Relaxed structures from a DFT study of gaseous PFBr; name: bromofluorophosphorus

They can include metastable forms and fragments. An ion may have rearranged or come apart. Learned potentials proposed many of the starting structures.

The neutral form of PFBr (1 Br, 1 F and 1 P atoms, doublet), relaxed in ωB97X-D3(BJ):
3
pbc="F F F"
P 0.402 0.576 -0.424
F 1.206 -0.688 0.122
Br -1.608 0.112 0.303

The cation of PFBr (1 Br, 1 F and 1 P atoms, charge +1, singlet), relaxed in ωB97X-D3(BJ):
3
pbc="F F F"
P 0.384 0.543 -0.348
F 1.176 -0.681 0.113
Br -1.56 0.139 0.236

The anion of PFBr (1 Br, 1 F and 1 P atoms, charge -1, singlet), relaxed in ωB97X-D3(BJ):
3
pbc="F F F"
P 0.377 0.689 -0.43
F 1.288 -0.642 0.023
Br -1.665 -0.047 0.406
